Relaxed crystal structures

WTe2 (P63/mmc), relaxed in vdW-DF-cx:
{"group": "P6_3/mmc", "cell": {"a": 3.507, "c": 13.956}, "sites": [["W", "2c", "1/3", "2/3", 0.25], ["Te", "4f", "1/3", "2/3", 0.6194]]}

ScTe5 (Cmcm), relaxed in vdW-DF-cx:
{"group": "Cmcm", "cell": {"a": 3.81, "b": 14.897, "c": 13.61}, "sites": [["Sc", "4c", 0, 0.1883, 0.25], ["Te", "4c", 0, 0.8405, 0.25], ["Te", "8f", 0, 0.2949, 0.0665], ["Te", "8f", 0, 0.4346, 0.649]]}

Ge5Te6 (R-3m), relaxed in vdW-DF-cx:
{"group": "R-3m", "cell": {"a": 4.065, "c": 61.292}, "sites": [["Ge", "3a", 0, 0, 0], ["Ge", "6c", 0, 0, 0.2745], ["Ge", "6c", 0, 0, 0.4522], ["Te", "6c", 0, 0, 0.0851], ["Te", "6c", 0, 0, 0.1897], ["Te", "6c", 0, 0, 0.3616]]}

Si2Te (Cmcm), relaxed in vdW-DF-cx:
{"group": "Cmcm", "cell": {"a": 3.968, "b": 19.914, "c": 3.843}, "sites": [["Si", "4c", 0, 0.0344, 0.25], ["Si", "4c", 0, 0.5997, 0.25], ["Te", "4c", 0, 0.3163, 0.25]]}

Si2Te (Pmmn), relaxed in vdW-DF-cx:
{"group": "Pmmn", "origin": 1, "cell": {"a": 5.684, "b": 3.969, "c": 6.441}, "sites": [["Si", "4f", 0.2931, 0, 0.095], ["Te", "2a", 0, 0, 0.3982]]}

SiTe (Cmc21), relaxed in vdW-DF-cx:
{"group": "Cmc2_1", "cell": {"a": 3.865, "b": 14.017, "c": 4.054}, "sites": [["Si", "4a", 0, 0.0434, 0], ["Te", "4a", 0, 0.3442, 0.3535]]}

Ge2Te3 (P-31m), relaxed in vdW-DF-cx:
{"group": "P-31m", "cell": {"a": 6.923, "c": 6.895}, "sites": [["Ge", "2c", "1/3", "2/3", 0], ["Ge", "2e", 0, 0, 0.1758], ["Te", "6k", 0.3608, 0, 0.2794]]}

Ge2Te3 (C2), relaxed in vdW-DF-cx:
{"group": "C2", "cell": {"a": 7.56, "b": 12.13, "c": 7.301, "beta": 75.38}, "sites": [["Ge", "4c", 0.1672, 0.3333, 0.9441], ["Ge", "4c", -0.0477, 0.6482, 0.1728], ["Te", "4c", 0.2153, -0.0067, 0.2989], ["Te", "4c", 0.764, 0.1535, 0.2638], ["Te", "4c", 0.7718, 0.8321, 0.2616]]}
